Relaxed structures from a DFT study of these cases:
- an N vacancy with added F near the interface of pseudomorphic Al0.25Ga0.75N on GaN(0001)
- an N vacancy near the interface of pseudomorphic Al0.25Ga0.75N on GaN(0001)

They can include metastable forms and reference structures, such as a clean host or a free molecule. Learned potentials proposed many of the starting structures, and made any amorphous part.

A periodic cell (Al20FGa140N160, net moment 1 μB), relaxed in r2SCAN:
321
Lattice="12.7344 0 0 0 11.0283 0 0 0 25.7721" pbc="T T T"
N 3.181 1.838 0.663
N 6.363 1.844 0.709
N 9.544 1.838 0.663
N 12.73 1.841 0.707
N 1.589 4.569 0.667
N 4.771 4.596 0.705
N 7.954 4.596 0.705
N 11.136 4.569 0.667
N 3.215 7.374 0.656
N 6.363 7.355 0.655
N 9.511 7.374 0.656
N 12.73 7.351 0.651
N 1.595 10.115 0.7
N 4.772 10.114 0.705
N 7.953 10.114 0.705
N 11.13 10.115 0.7
Ga 1.641 6.416 1.216
Ga 11.084 6.416 1.216
Ga 1.594 0.929 1.336
Ga 4.768 0.925 1.337
Ga 7.957 0.925 1.337
Ga 11.131 0.929 1.336
Ga 3.179 3.669 1.338
Ga 6.362 3.679 1.347
Ga 9.546 3.669 1.338
Ga 12.73 3.682 1.344
Ga 4.783 6.438 1.328
Ga 7.942 6.438 1.328
Ga 3.185 9.193 1.336
Ga 6.362 9.186 1.332
Ga 9.54 9.193 1.336
Ga 12.73 9.208 1.287
N 1.685 6.432 3.133
N 11.04 6.432 3.133
N 1.585 0.917 3.293
N 4.769 0.923 3.293
N 7.956 0.923 3.293
N 11.14 0.917 3.293
N 3.173 3.677 3.294
N 6.362 3.677 3.299
N 9.551 3.677 3.294
N 12.73 3.689 3.296
N 4.782 6.435 3.286
N 7.943 6.435 3.286
N 3.182 9.198 3.291
N 6.362 9.19 3.289
N 9.543 9.198 3.291
N 12.729 9.178 3.286
Ga 12.73 7.284 3.482
Ga 3.178 1.844 3.935
Ga 6.362 1.84 3.932
Ga 9.547 1.844 3.935
Ga 12.73 1.852 3.93
Ga 1.582 4.633 3.947
Ga 4.767 4.595 3.929
Ga 7.958 4.595 3.929
Ga 11.143 4.633 3.947
Ga 3.187 7.355 3.907
Ga 6.362 7.352 3.931
Ga 9.538 7.355 3.907
Ga 1.593 10.108 3.933
Ga 4.774 10.113 3.93
Ga 7.951 10.113 3.93
Ga 11.132 10.108 3.933
F 12.73 6.031 4.864
N 3.195 1.83 5.89
N 6.363 1.83 5.889
N 9.53 1.83 5.89
N 12.73 1.845 5.89
N 1.64 4.564 5.931
N 4.778 4.592 5.888
N 7.947 4.592 5.888
N 11.085 4.564 5.931
N 3.16 7.343 5.875
N 6.362 7.347 5.887
N 9.565 7.343 5.875
N 1.596 10.133 5.888
N 4.769 10.096 5.887
N 7.956 10.096 5.887
N 11.129 10.133 5.888
Ga 1.598 0.943 6.529
Ga 4.776 0.905 6.527
Ga 7.949 0.905 6.527
Ga 11.127 0.943 6.529
Ga 3.206 3.656 6.547
Ga 6.362 3.672 6.527
Ga 9.519 3.656 6.547
Ga 12.73 3.687 6.532
Ga 4.768 6.428 6.521
Ga 7.957 6.428 6.521
N 12.729 7.45 6.479
Ga 3.172 9.181 6.529
Ga 6.362 9.181 6.525
Ga 9.552 9.181 6.529
Ga 1.624 6.396 6.61
Ga 11.1 6.396 6.61
Ga 12.73 9.329 6.591
N 1.592 0.921 8.486
N 4.774 0.908 8.483
N 7.951 0.908 8.483
N 11.133 0.921 8.486
N 3.192 3.662 8.502
N 6.362 3.67 8.486
N 9.533 3.662 8.502
N 12.729 3.673 8.498
N 4.772 6.429 8.48
N 7.953 6.429 8.48
N 3.177 9.182 8.488
N 6.362 9.182 8.48
N 9.547 9.182 8.488
N 12.729 9.228 8.548
N 1.619 6.407 8.563
N 11.106 6.407 8.562
Ga 3.188 1.829 9.128
Ga 6.362 1.831 9.121
Ga 9.537 1.829 9.128
Ga 12.73 1.833 9.126
Ga 4.774 4.592 9.127
Ga 7.951 4.592 9.127
Ga 6.362 7.345 9.116
Ga 12.73 7.346 9.117
Ga 1.604 10.12 9.148
Ga 4.774 10.102 9.121
Ga 7.95 10.102 9.121
Ga 11.121 10.12 9.148
Ga 1.597 4.57 9.15
Ga 11.128 4.57 9.15
Ga 3.195 7.347 9.15
Ga 9.53 7.347 9.15
N 3.182 1.831 11.08
N 6.363 1.831 11.077
N 9.543 1.831 11.08
N 12.73 1.827 11.083
N 1.591 4.582 11.101
N 4.77 4.594 11.083
N 7.955 4.594 11.083
N 11.135 4.582 11.101
N 3.187 7.349 11.099
N 6.363 7.346 11.071
N 9.538 7.349 11.099
N 12.73 7.349 11.08
N 1.592 10.109 11.096
N 4.775 10.105 11.077
N 7.95 10.105 11.077
N 11.133 10.109 11.096
Ga 1.59 0.918 11.726
Ga 4.772 0.913 11.718
Ga 7.953 0.913 11.718
Ga 11.135 0.918 11.726
Ga 3.184 3.667 11.725
Ga 6.362 3.671 11.707
Ga 9.541 3.667 11.725
Ga 12.73 3.665 11.72
Ga 1.585 6.429 11.717
Ga 4.777 6.429 11.726
Ga 7.948 6.429 11.726
Ga 11.139 6.429 11.717
Ga 3.185 9.188 11.718
Ga 6.362 9.182 11.716
Ga 9.54 9.188 11.718
Ga 12.73 9.184 11.718
N 1.618 0.934 13.682
N 4.741 0.932 13.677
N 7.984 0.932 13.677
N 11.107 0.934 13.682
N 3.182 3.635 13.682
N 9.543 3.635 13.682
N 6.362 3.671 13.653
N 12.729 3.67 13.663
N 1.557 6.447 13.678
N 4.804 6.446 13.682
N 7.921 6.446 13.682
N 11.168 6.447 13.678
N 6.362 9.149 13.676
N 3.18 9.187 13.661
N 9.544 9.187 13.661
N 12.729 9.152 13.678
Al 3.181 1.833 14.281
Ga 6.362 1.834 14.291
Al 9.544 1.833 14.281
Ga 12.73 1.834 14.298
Ga 1.588 4.591 14.293
Ga 4.772 4.59 14.294
Ga 7.952 4.59 14.294
Ga 11.137 4.591 14.293
Ga 3.179 7.348 14.293
Al 6.362 7.349 14.283
Ga 9.546 7.348 14.293
Al 12.73 7.348 14.278
Ga 1.587 10.105 14.293
Ga 4.772 10.105 14.294
Ga 7.953 10.105 14.294
Ga 11.138 10.105 14.293
N 3.18 1.834 16.173
N 9.545 1.834 16.173
N 6.363 1.87 16.246
N 1.557 4.574 16.248
N 4.802 4.574 16.248
N 7.923 4.574 16.248
N 11.168 4.574 16.248
N 6.363 7.35 16.174
N 12.73 7.349 16.171
N 3.179 7.385 16.247
N 9.546 7.385 16.247
N 1.618 10.088 16.248
N 4.74 10.088 16.248
N 7.984 10.089 16.248
N 11.107 10.088 16.248
N 12.73 1.87 16.251
Ga 1.594 0.919 16.849
Ga 4.766 0.92 16.849
Ga 7.96 0.92 16.849
Ga 11.131 0.919 16.849
Ga 3.179 3.666 16.848
Al 6.362 3.672 16.844
Ga 9.546 3.666 16.848
Al 12.73 3.673 16.845
Ga 1.581 6.434 16.848
Ga 4.777 6.434 16.848
Ga 7.948 6.433 16.848
Ga 11.144 6.434 16.848
Al 3.179 9.187 16.844
Ga 6.362 9.181 16.849
Al 9.546 9.187 16.844
Ga 12.73 9.18 16.848
N 6.362 3.672 18.733
N 12.729 3.674 18.735
N 3.179 9.189 18.735
N 9.545 9.189 18.735
N 1.621 0.936 18.803
N 4.739 0.936 18.804
N 7.987 0.937 18.804
N 11.104 0.936 18.803
N 3.179 3.635 18.803
N 9.546 3.635 18.803
N 4.804 6.45 18.803
N 7.921 6.449 18.803
N 1.554 6.45 18.804
N 11.171 6.45 18.804
N 12.729 9.15 18.804
N 6.362 9.151 18.803
Al 3.18 1.835 19.404
Ga 6.362 1.843 19.408
Al 9.546 1.835 19.404
Ga 12.73 1.841 19.403
Ga 1.582 4.589 19.404
Ga 4.777 4.589 19.403
Ga 7.947 4.589 19.403
Ga 11.142 4.59 19.404
Ga 3.179 7.357 19.405
Al 6.363 7.351 19.402
Ga 9.546 7.357 19.405
Al 12.73 7.35 19.404
Ga 1.593 10.104 19.405
Ga 4.766 10.105 19.405
Ga 7.959 10.105 19.405
Ga 11.132 10.104 19.405
N 3.18 1.835 21.291
N 9.545 1.835 21.291
N 6.363 7.354 21.287
N 12.73 7.352 21.293
N 6.363 1.875 21.364
N 12.73 1.872 21.358
N 1.556 4.574 21.36
N 4.806 4.573 21.358
N 7.919 4.573 21.358
N 11.169 4.574 21.36
N 3.18 7.39 21.361
N 9.545 7.39 21.361
N 1.619 10.091 21.361
N 4.74 10.091 21.36
N 7.985 10.091 21.36
N 11.106 10.091 21.361
Ga 1.594 0.923 21.965
Ga 4.765 0.922 21.968
Ga 7.96 0.922 21.968
Ga 11.131 0.923 21.965
Ga 3.183 3.665 21.96
Al 6.362 3.674 21.968
Ga 9.542 3.665 21.96
Al 12.73 3.671 21.955
Ga 1.582 6.435 21.959
Ga 4.781 6.433 21.956
Ga 7.944 6.433 21.956
Ga 11.143 6.435 21.959
Al 3.181 9.194 21.958
Ga 6.362 9.182 21.965
Al 9.544 9.194 21.958
Ga 12.73 9.184 21.962
N 12.729 3.667 23.841
N 3.182 9.2 23.847
N 9.543 9.2 23.847
N 1.623 0.942 23.921
N 4.738 0.94 23.923
N 7.987 0.94 23.924
N 11.102 0.942 23.921
N 3.186 3.631 23.912
N 9.539 3.631 23.912
N 6.362 3.676 23.86
N 4.813 6.449 23.908
N 7.912 6.448 23.908
N 1.556 6.452 23.917
N 11.169 6.452 23.917
N 6.362 9.15 23.921
N 12.729 9.154 23.92
Al 3.182 1.838 24.535
Ga 6.363 1.844 24.529
Al 9.543 1.838 24.535
Ga 12.73 1.842 24.526
Ga 1.585 4.578 24.497
Ga 4.775 4.593 24.524
Ga 7.95 4.592 24.524
Ga 11.14 4.578 24.497
Ga 3.196 7.365 24.49
Al 6.363 7.352 24.529
Ga 9.529 7.365 24.49
Al 12.73 7.353 24.517
Ga 1.596 10.111 24.516
Ga 4.77 10.11 24.525
Ga 7.955 10.11 24.525
Ga 11.129 10.111 24.516

A periodic cell (Al20FGa140N160, charge +4, net moment 1 μB), relaxed in r2SCAN:
321
Lattice="12.7344 0 0 0 11.0283 0 0 0 25.7721" pbc="T T T"
N 11.146 4.504 0.621
N 0.007 1.816 0.699
N 3.192 1.84 0.659
N 6.368 1.842 0.704
N 9.545 1.815 0.652
N 1.59 4.586 0.709
N 4.782 4.592 0.707
N 7.963 4.595 0.71
N 6.378 7.347 0.668
N 0.015 7.358 0.666
N 3.192 7.352 0.711
N 9.547 7.357 0.691
N 1.61 10.107 0.7
N 4.779 10.107 0.709
N 7.96 10.098 0.704
N 11.136 10.105 0.708
Ga 11.141 6.365 0.995
Ga 1.614 0.923 1.308
Ga 4.777 0.922 1.32
Ga 7.953 0.913 1.311
Ga 11.136 0.922 1.314
Ga 0.01 3.645 1.305
Ga 9.537 3.64 1.294
Ga 3.196 3.667 1.319
Ga 6.369 3.674 1.334
Ga 1.61 6.421 1.284
Ga 4.793 6.429 1.312
Ga 7.961 6.431 1.322
Ga 0.007 9.22 1.273
Ga 3.197 9.191 1.328
Ga 6.368 9.181 1.321
Ga 9.546 9.193 1.326
N 11.138 5.964 2.959
N 1.631 0.945 3.276
N 4.777 0.929 3.286
N 7.926 0.924 3.275
N 11.139 0.928 3.289
N 0.039 3.613 3.282
N 9.5 3.603 3.271
N 3.187 3.696 3.287
N 6.369 3.693 3.296
N 1.62 6.432 3.302
N 4.789 6.431 3.281
N 7.974 6.446 3.302
N 3.195 9.19 3.298
N 6.362 9.185 3.29
N 0.043 9.32 3.28
N 9.521 9.263 3.297
N 11.198 6.927 3.788
Ga 0.259 7.57 3.803
Ga 0.03 1.784 3.924
Ga 9.51 1.781 3.922
Ga 3.208 1.864 3.919
Ga 6.356 1.858 3.924
Ga 1.594 4.574 3.922
Ga 4.781 4.601 3.925
Ga 7.957 4.595 3.933
Ga 3.244 7.363 3.918
Ga 6.349 7.357 3.925
Ga 4.786 10.125 3.925
Ga 11.126 10.141 3.924
Ga 1.666 10.182 3.921
Ga 7.907 10.155 3.931
Ga 11.129 4.27 3.95
Ga 9.329 7.542 4.058
N -0.001 1.839 5.885
N 3.192 1.848 5.877
N 6.362 1.848 5.882
N 9.536 1.83 5.879
N 1.579 4.596 5.88
N 4.77 4.609 5.885
N 7.955 4.607 5.891
N 11.135 4.574 5.861
F 0.105 7.429 5.929
N 3.188 7.37 5.879
N 6.354 7.369 5.882
N 1.609 10.129 5.882
N 4.772 10.117 5.884
N 7.95 10.121 5.89
N 11.131 10.108 5.885
N 9.476 7.396 5.965
Ga 4.782 0.924 6.533
Ga 7.934 0.925 6.543
Ga 1.615 0.964 6.543
Ga 11.124 0.956 6.539
Ga 9.5 3.641 6.548
Ga 3.21 3.659 6.536
Ga 6.356 3.675 6.535
Ga 4.8 6.436 6.542
Ga 6.359 9.205 6.541
Ga 0.006 3.666 6.557
Ga 1.821 6.312 6.627
Ga 10.886 6.304 6.584
Ga 7.88 6.423 6.578
Ga 3.201 9.208 6.552
Ga 9.524 9.243 6.595
Ga 0.008 9.472 6.633
N 1.589 0.925 8.483
N 4.771 0.926 8.479
N 7.952 0.927 8.485
N 11.139 0.924 8.48
N 3.177 3.685 8.478
N 6.361 3.683 8.483
N 9.546 3.682 8.482
N 12.729 3.681 8.488
N 1.591 6.437 8.491
N 4.767 6.441 8.483
N 7.945 6.435 8.506
N 11.134 6.436 8.454
N 3.18 9.196 8.49
N 6.363 9.196 8.486
N 9.545 9.208 8.517
N 12.732 9.205 8.495
Ga 3.188 1.844 9.136
Ga 6.359 1.845 9.135
Ga 9.541 1.84 9.139
Ga 12.731 1.836 9.142
Ga 4.772 4.601 9.137
Ga 7.947 4.594 9.147
Ga 11.137 4.581 9.149
Ga 6.355 7.365 9.148
Ga 12.728 7.357 9.119
Ga 4.779 10.123 9.138
Ga 1.59 4.579 9.157
Ga 3.198 7.371 9.159
Ga 9.526 7.368 9.151
Ga 1.612 10.127 9.16
Ga 7.939 10.126 9.15
Ga 11.124 10.131 9.168
N 3.18 1.843 11.074
N 6.363 1.84 11.079
N 9.549 1.842 11.076
N 12.731 1.84 11.08
N 1.59 4.6 11.085
N 4.769 4.601 11.079
N 7.958 4.598 11.085
N 11.137 4.602 11.078
N 3.179 7.354 11.088
N 6.362 7.357 11.083
N 9.55 7.353 11.081
N 12.729 7.355 11.051
N 1.587 10.115 11.088
N 4.774 10.115 11.08
N 7.951 10.116 11.088
N 11.144 10.116 11.094
Ga 1.592 0.928 11.734
Ga 4.772 0.925 11.729
Ga 7.955 0.927 11.732
Ga 11.138 0.928 11.738
Ga 3.185 3.677 11.732
Ga 6.363 3.678 11.719
Ga 9.546 3.677 11.733
Ga 12.731 3.678 11.723
Ga 1.585 6.439 11.73
Ga 4.775 6.435 11.736
Ga 7.952 6.435 11.732
Ga 11.142 6.439 11.731
Ga -0.001 9.19 11.732
Ga 3.186 9.197 11.726
Ga 6.362 9.194 11.736
Ga 9.544 9.196 11.725
N 1.619 0.939 13.68
N 4.741 0.939 13.678
N 7.987 0.94 13.68
N 11.109 0.939 13.683
N 3.18 3.643 13.679
N 9.549 3.643 13.679
N 6.364 3.679 13.656
N 12.731 3.678 13.656
N 1.555 6.454 13.675
N 4.802 6.452 13.681
N 7.926 6.453 13.679
N 11.172 6.454 13.676
N 3.181 9.192 13.659
N 6.363 9.157 13.682
N 9.548 9.191 13.658
N 12.732 9.154 13.677
Al 3.18 1.84 14.287
Ga 6.362 1.84 14.3
Al 9.547 1.841 14.289
Ga 12.731 1.84 14.303
Ga 1.588 4.598 14.301
Ga 4.772 4.596 14.302
Ga 7.955 4.597 14.301
Ga 11.139 4.597 14.302
Ga 3.179 7.354 14.301
Al 6.363 7.354 14.288
Ga 9.547 7.354 14.302
Al 12.73 7.353 14.29
Ga 1.588 10.111 14.302
Ga 4.772 10.113 14.303
Ga 7.955 10.112 14.302
Ga 11.139 10.11 14.301
N 3.184 1.837 16.176
N 9.551 1.838 16.177
N 6.367 1.873 16.249
N 1.561 4.578 16.25
N 4.806 4.577 16.25
N 0 7.351 16.178
N 6.367 7.351 16.177
N 11.113 10.09 16.25
N 0.001 1.873 16.251
N 7.929 4.577 16.25
N 11.173 4.578 16.251
N 3.183 7.386 16.25
N 9.552 7.386 16.251
N 1.622 10.09 16.25
N 4.745 10.091 16.251
N 7.99 10.091 16.251
Al 6.368 3.675 16.85
Ga 1.6 0.921 16.855
Ga 4.771 0.922 16.856
Ga 7.965 0.921 16.854
Ga 11.138 0.921 16.854
Al 0.002 3.676 16.852
Ga 3.186 3.668 16.855
Ga 9.553 3.669 16.856
Ga 1.587 6.436 16.858
Ga 4.783 6.435 16.855
Ga 7.954 6.436 16.856
Ga 11.15 6.436 16.859
Ga 0.002 9.182 16.858
Al 3.185 9.189 16.852
Ga 6.369 9.182 16.855
Al 9.552 9.189 16.852
N -0.001 3.674 18.742
N 6.365 3.673 18.738
N 3.184 9.188 18.741
N 9.55 9.187 18.742
N 1.625 0.934 18.807
N 4.743 0.935 18.808
N 7.989 0.935 18.806
N 11.11 0.934 18.806
N 3.184 3.636 18.807
N 9.55 3.636 18.809
N 4.807 6.449 18.808
N 11.175 6.45 18.813
N 1.559 6.45 18.811
N 7.926 6.451 18.809
N 0 9.149 18.811
N 6.366 9.15 18.808
Al 3.183 1.836 19.409
Ga 6.364 1.842 19.411
Al 9.548 1.833 19.405
Ga 12.732 1.839 19.406
Ga 1.587 4.59 19.408
Ga 4.778 4.59 19.411
Ga 7.949 4.59 19.406
Ga 11.145 4.589 19.412
Al 12.733 7.349 19.414
Ga 3.182 7.356 19.412
Al 6.364 7.351 19.409
Ga 9.548 7.356 19.413
Ga 1.596 10.103 19.411
Ga 4.768 10.105 19.412
Ga 7.96 10.104 19.41
Ga 11.135 10.104 19.41
N 3.187 1.834 21.298
N 9.551 1.827 21.292
N 0.003 7.347 21.308
N 6.367 7.348 21.298
N 0.003 1.865 21.361
N 6.368 1.872 21.367
N 1.566 4.572 21.364
N 4.809 4.573 21.368
N 7.923 4.572 21.361
N 11.176 4.57 21.374
N 3.187 7.385 21.369
N 9.553 7.384 21.375
N 1.628 10.085 21.369
N 4.745 10.086 21.368
N 7.99 10.085 21.365
N 11.112 10.085 21.367
Ga 9.543 3.657 21.947
Ga 1.605 0.918 21.962
Ga 4.774 0.918 21.966
Ga 7.965 0.916 21.963
Ga 11.139 0.918 21.959
Al 0.012 3.664 21.95
Ga 3.19 3.664 21.964
Al 6.368 3.671 21.966
Ga 1.595 6.43 21.962
Ga 4.786 6.431 21.967
Ga 7.95 6.429 21.958
Ga 11.152 6.431 21.965
Ga 0.004 9.183 21.962
Al 3.19 9.185 21.967
Ga 6.369 9.178 21.966
Al 9.552 9.19 21.96
N 0.021 3.654 23.842
N 1.635 0.933 23.922
N 4.744 0.934 23.925
N 7.989 0.929 23.922
N 11.11 0.933 23.921
N 3.189 3.632 23.926
N 9.533 3.615 23.904
N 6.368 3.672 23.863
N 1.568 6.445 23.928
N 4.814 6.448 23.929
N 7.92 6.444 23.92
N 6.368 9.143 23.927
N 0.004 9.153 23.928
N 3.191 9.184 23.863
N 9.55 9.193 23.857
N 11.181 6.44 23.95
Ga 11.146 4.533 24.442
Ga 0.007 1.824 24.508
Al 3.191 1.835 24.525
Ga 6.367 1.839 24.516
Al 9.545 1.821 24.518
Ga 1.595 4.582 24.507
Ga 4.782 4.588 24.517
Ga 7.953 4.586 24.513
Al 6.368 7.348 24.53
Al 0.022 7.357 24.499
Ga 3.195 7.353 24.513
Ga 9.529 7.363 24.48
Ga 1.609 10.107 24.507
Ga 4.777 10.105 24.518
Ga 7.955 10.104 24.515
Ga 11.136 10.106 24.508

A periodic cell (Al20FGa140N160, charge +2, net moment 1 μB), relaxed in r2SCAN:
321
Lattice="12.7344 0 0 0 11.0283 0 0 0 25.7721" pbc="T T T"
N 0.004 1.825 0.7
N 3.193 1.848 0.658
N 6.369 1.843 0.704
N 9.545 1.817 0.651
N 11.139 4.549 0.687
N 1.588 4.593 0.714
N 4.779 4.595 0.706
N 7.958 4.597 0.712
N 6.382 7.348 0.668
N 0.006 7.364 0.695
N 3.196 7.357 0.709
N 9.561 7.353 0.715
N 1.619 10.119 0.691
N 4.783 10.111 0.707
N 7.961 10.099 0.701
N 11.137 10.112 0.703
Ga 11.146 6.392 1.224
Ga 1.613 0.933 1.307
Ga 4.776 0.926 1.32
Ga 7.954 0.912 1.312
Ga 11.134 0.925 1.319
Ga 9.53 3.64 1.307
Ga 0.004 3.655 1.321
Ga 3.191 3.675 1.322
Ga 6.366 3.676 1.336
Ga 1.611 6.431 1.293
Ga 4.795 6.432 1.314
Ga 7.966 6.433 1.332
Ga 0.015 9.236 1.266
Ga 3.2 9.195 1.327
Ga 6.371 9.181 1.322
Ga 9.549 9.194 1.324
N 11.111 6.008 3.171
N 4.773 0.928 3.285
N 7.918 0.9 3.273
N 11.136 0.92 3.29
N 1.634 0.952 3.272
N 0.031 3.608 3.285
N 9.467 3.562 3.267
N 3.177 3.704 3.289
N 6.358 3.687 3.297
N 1.619 6.449 3.299
N 4.793 6.43 3.28
N 7.987 6.439 3.307
N 3.201 9.193 3.296
N 6.364 9.176 3.289
N 9.537 9.24 3.289
N 0.06 9.345 3.252
Ga 0.23 7.587 3.775
Ga 0.025 1.786 3.924
Ga 6.357 1.849 3.922
Ga 9.501 1.762 3.926
Ga 3.205 1.871 3.918
Ga 11.093 4.271 3.935
Ga 1.573 4.588 3.92
Ga 4.775 4.601 3.926
Ga 7.955 4.585 3.933
Ga 6.361 7.349 3.929
Ga 3.243 7.363 3.919
Ga 4.791 10.123 3.924
Ga 7.919 10.13 3.929
Ga 11.138 10.126 3.919
Ga 1.672 10.188 3.917
Ga 9.389 7.514 4.058
N 11.307 6.88 4.224
N 0.001 1.82 5.884
N 6.355 1.841 5.88
N 9.521 1.798 5.882
N 3.192 1.853 5.876
N 11.098 4.472 5.86
N 1.565 4.601 5.88
N 4.762 4.605 5.886
N 7.941 4.591 5.891
N 3.202 7.366 5.879
N 6.336 7.36 5.883
N 1.622 10.143 5.879
N 4.773 10.116 5.883
N 7.941 10.115 5.886
N 11.135 10.089 5.881
N 9.39 7.403 5.977
F 0.288 7.536 6.011
Ga 10.928 6.317 6.333
Ga 4.777 0.921 6.531
Ga 7.925 0.91 6.542
Ga 11.12 0.94 6.532
Ga 1.618 0.963 6.542
Ga 9.488 3.618 6.548
Ga 3.196 3.664 6.532
Ga 6.347 3.668 6.533
Ga 12.722 3.652 6.545
Ga 4.794 6.432 6.543
Ga 3.202 9.204 6.546
Ga 6.357 9.193 6.537
Ga 1.819 6.322 6.625
Ga 7.863 6.41 6.581
Ga 9.514 9.228 6.586
Ga 0.023 9.47 6.631
N 11.149 6.438 8.32
N 1.59 0.924 8.483
N 4.768 0.921 8.479
N 7.947 0.919 8.487
N 11.137 0.92 8.476
N 3.175 3.681 8.476
N 6.354 3.675 8.482
N 9.535 3.671 8.482
N 12.731 3.674 8.479
N 1.601 6.431 8.493
N 4.767 6.436 8.486
N 7.937 6.422 8.509
N 0.001 9.213 8.497
N 3.181 9.193 8.488
N 6.362 9.189 8.484
N 9.546 9.207 8.51
Ga 3.185 1.842 9.135
Ga 6.358 1.839 9.135
Ga 9.54 1.835 9.136
Ga 12.727 1.836 9.135
Ga 1.586 4.577 9.149
Ga 4.769 4.597 9.136
Ga 7.944 4.586 9.143
Ga 11.133 4.607 9.087
Ga 9.553 7.345 9.087
Ga 12.712 7.345 9.077
Ga 6.357 7.358 9.149
Ga 4.779 10.117 9.136
Ga 7.941 10.116 9.147
Ga 3.197 7.366 9.159
Ga 1.611 10.125 9.159
Ga 11.125 10.126 9.161
N 11.135 4.607 11.039
N 9.556 7.345 11.041
N 12.725 7.352 11.024
N 3.179 1.841 11.073
N 6.362 1.836 11.079
N 9.549 1.837 11.073
N 12.729 1.837 11.075
N 1.589 4.597 11.079
N 4.767 4.598 11.079
N 7.955 4.593 11.082
N 3.18 7.354 11.088
N 6.361 7.355 11.083
N 1.589 10.114 11.088
N 4.774 10.113 11.079
N 7.951 10.112 11.086
N 11.143 10.114 11.088
Ga 1.589 0.927 11.732
Ga 4.77 0.922 11.73
Ga 7.956 0.923 11.73
Ga 11.137 0.924 11.734
Ga 3.181 3.676 11.732
Ga 6.361 3.675 11.719
Ga 9.55 3.679 11.716
Ga 12.722 3.681 11.706
Ga 1.579 6.438 11.717
Ga 4.774 6.432 11.736
Ga 7.96 6.435 11.715
Ga 11.141 6.436 11.711
Ga 3.185 9.195 11.727
Ga 6.362 9.191 11.735
Ga 9.545 9.183 11.707
Ga 12.731 9.183 11.719
N 12.728 3.678 13.643
N 9.548 9.187 13.645
N 1.619 0.939 13.678
N 4.741 0.938 13.678
N 7.988 0.939 13.678
N 11.11 0.937 13.679
N 3.179 3.642 13.678
N 9.552 3.643 13.667
N 6.363 3.677 13.655
N 1.554 6.454 13.666
N 4.803 6.451 13.681
N 7.929 6.453 13.667
N 11.173 6.452 13.661
N 3.181 9.192 13.659
N 6.364 9.156 13.681
N 12.732 9.15 13.668
Al 3.181 1.839 14.288
Ga 6.365 1.839 14.301
Al 9.549 1.841 14.284
Ga 12.731 1.842 14.299
Ga 1.585 4.597 14.294
Ga 4.773 4.595 14.303
Ga 7.958 4.596 14.293
Ga 11.14 4.598 14.295
Ga 3.179 7.352 14.299
Al 6.367 7.352 14.285
Ga 9.55 7.352 14.295
Al 12.731 7.352 14.283
Ga 1.588 10.109 14.299
Ga 4.773 10.111 14.304
Ga 7.959 10.109 14.298
Ga 11.139 10.106 14.294
N 3.182 1.838 16.176
N 9.55 1.84 16.173
N 6.366 1.873 16.25
N 12.733 1.875 16.248
N 1.558 4.578 16.245
N 7.928 4.578 16.245
N 11.172 4.579 16.245
N 3.181 7.387 16.249
N 6.367 7.351 16.173
N 9.551 7.387 16.245
N 12.732 7.352 16.172
N 1.62 10.091 16.248
N 7.991 10.091 16.247
N 11.111 10.09 16.245
N 4.804 4.577 16.251
N 4.743 10.091 16.252
Al 6.367 3.676 16.849
Al 12.732 3.678 16.849
Al 9.551 9.189 16.849
Ga 1.596 0.923 16.854
Ga 4.768 0.923 16.855
Ga 7.965 0.922 16.852
Ga 11.135 0.922 16.851
Ga 3.181 3.67 16.854
Ga 9.55 3.67 16.853
Ga 1.583 6.437 16.855
Ga 4.781 6.437 16.854
Ga 7.953 6.436 16.853
Ga 11.148 6.437 16.855
Al 3.182 9.19 16.851
Ga 6.367 9.182 16.853
Ga 12.732 9.182 16.854
N -0.001 3.677 18.74
N 6.367 3.676 18.738
N 3.183 9.189 18.741
N 9.552 9.188 18.739
N 1.625 0.937 18.809
N 4.743 0.938 18.809
N 7.992 0.937 18.807
N 11.11 0.936 18.806
N 3.183 3.639 18.809
N 9.551 3.638 18.808
N 1.558 6.452 18.81
N 4.809 6.452 18.809
N 7.928 6.452 18.808
N 11.176 6.451 18.81
N 0 9.15 18.81
N 6.368 9.151 18.808
Ga 0 1.843 19.405
Al 3.184 1.838 19.407
Ga 6.368 1.844 19.407
Al 9.551 1.837 19.405
Ga 1.586 4.592 19.41
Ga 4.782 4.592 19.408
Ga 7.953 4.591 19.407
Ga 11.148 4.591 19.41
Al 0 7.351 19.412
Ga 3.184 7.357 19.41
Al 6.368 7.351 19.408
Ga 9.552 7.357 19.41
Ga 1.598 10.105 19.409
Ga 4.771 10.105 19.407
Ga 7.965 10.105 19.407
Ga 11.137 10.104 19.408
N 3.186 1.839 21.298
N 9.551 1.835 21.296
N 0.002 7.35 21.306
N 6.37 7.35 21.299
N 0.002 1.874 21.365
N 6.369 1.875 21.367
N 1.561 4.577 21.371
N 4.81 4.576 21.369
N 7.926 4.575 21.367
N 11.176 4.575 21.373
N 3.185 7.388 21.372
N 9.554 7.387 21.373
N 1.627 10.089 21.371
N 4.745 10.089 21.367
N 7.993 10.087 21.368
N 11.112 10.088 21.37
Ga 1.601 0.924 21.959
Ga 4.771 0.922 21.962
Ga 7.965 0.92 21.96
Ga 11.137 0.922 21.957
Al 0.003 3.673 21.962
Ga 3.186 3.669 21.962
Al 6.368 3.675 21.965
Ga 9.547 3.665 21.959
Ga 1.588 6.436 21.967
Ga 4.785 6.435 21.964
Ga 7.954 6.434 21.963
Ga 11.151 6.434 21.969
Ga 0.002 9.182 21.965
Al 3.188 9.189 21.963
Ga 6.369 9.181 21.963
Al 9.552 9.188 21.964
N 1.633 0.942 23.921
N 4.744 0.938 23.925
N 7.991 0.933 23.922
N 11.11 0.937 23.92
N 3.186 3.638 23.927
N 9.544 3.627 23.922
N 0.007 3.669 23.86
N 6.369 3.676 23.863
N 11.183 6.447 23.944
N 1.561 6.454 23.939
N 4.816 6.452 23.929
N 7.929 6.451 23.929
N 6.369 9.146 23.926
N 0.005 9.151 23.936
N 3.193 9.188 23.861
N 9.552 9.187 23.863
Ga 0.003 1.833 24.51
Al 3.19 1.841 24.524
Ga 6.369 1.842 24.515
Al 9.548 1.828 24.519
Ga 1.591 4.589 24.514
Ga 4.782 4.592 24.516
Ga 7.955 4.591 24.518
Ga 11.145 4.569 24.498
Al 0.006 7.354 24.528
Ga 3.194 7.358 24.513
Al 6.373 7.35 24.53
Ga 9.549 7.356 24.51
Ga 1.611 10.113 24.501
Ga 4.779 10.109 24.515
Ga 7.96 10.104 24.513
Ga 11.137 10.11 24.507
